Relaxed crystal structures

NaSrCu2Sb2 (P-3m1), relaxed in r2SCAN+rVV10:
{"group": "P-3m1", "cell": {"a": 4.367, "c": 8.984}, "sites": [["Sr", "1a", 0, 0, 0], ["Na", "1b", 0, 0, 0.5], ["Cu", "2d", "1/3", "2/3", 0.2611], ["Sb", "2d", "1/3", "2/3", 0.7424]]}

NaSrAu2Sb2 (P-3m1), relaxed in r2SCAN:
{"group": "P-3m1", "cell": {"a": 4.606, "c": 9.096}, "sites": [["Sr", "1a", 0, 0, 0], ["Na", "1b", 0, 0, 0.5], ["Au", "2d", "1/3", "2/3", 0.2407], ["Sb", "2d", "1/3", "2/3", 0.7383]]}

Sr2PtCuSb2 (P-6m2), relaxed in r2SCAN+rVV10:
{"group": "P-6m2", "cell": {"a": 4.479, "c": 9.108}, "sites": [["Sr", "2g", 0, 0, 0.2475], ["Pt", "1c", "1/3", "2/3", 0], ["Sb", "1e", "2/3", "1/3", 0], ["Cu", "1f", "2/3", "1/3", 0.5], ["Sb", "1d", "1/3", "2/3", 0.5]]}

KSrAg2Sb2 (P-3m1), relaxed in r2SCAN:
{"group": "P-3m1", "cell": {"a": 4.689, "c": 9.715}, "sites": [["Sr", "1a", 0, 0, 0], ["K", "1b", 0, 0, 0.5], ["Ag", "2d", "1/3", "2/3", 0.2325], ["Sb", "2d", "1/3", "2/3", 0.7669]]}

Na2SrCu3Sb3 (P63/mcm), relaxed in r2SCAN+rVV10:
{"group": "P6_3/mcm", "cell": {"a": 7.491, "c": 9.194}, "sites": [["Sr", "2b", 0, 0, 0], ["Na", "4d", "1/3", "2/3", 0], ["Cu", "6g", 0.3303, 0, 0.25], ["Sb", "6g", 0.6617, 0, 0.25]]}

LiSrCu2Sb2 (P-3m1), relaxed in r2SCAN:
{"group": "P-3m1", "cell": {"a": 4.399, "c": 7.706}, "sites": [["Sr", "1a", 0, 0, 0], ["Li", "1b", 0, 0, 0.5], ["Cu", "2d", "1/3", "2/3", 0.363], ["Sb", "2d", "1/3", "2/3", 0.7187]]}

SrAg4Sb2 (R-3m), relaxed in r2SCAN+rVV10:
{"group": "R-3m", "cell": {"a": 4.716, "c": 25.1}, "sites": [["Sr", "3a", 0, 0, 0], ["Ag", "6c", 0, 0, 0.4369], ["Ag", "6c", 0, 0, 0.1431], ["Sb", "6c", 0, 0, 0.2554]]}

KSrHg2Sb2 (P-3m1), relaxed in r2SCAN:
{"group": "P-3m1", "cell": {"a": 4.984, "c": 9.15}, "sites": [["Sr", "1a", 0, 0, 0], ["K", "1b", 0, 0, 0.5], ["Hg", "2d", "1/3", "2/3", 0.1914], ["Sb", "2d", "1/3", "2/3", 0.7636]]}

KSrCu2Sb2 (P-3m1), relaxed in r2SCAN+rVV10:
{"group": "P-3m1", "cell": {"a": 4.389, "c": 9.835}, "sites": [["Sr", "1a", 0, 0, 0], ["K", "1b", 0, 0, 0.5], ["Cu", "2d", "1/3", "2/3", 0.2303], ["Sb", "2d", "1/3", "2/3", 0.7636]]}
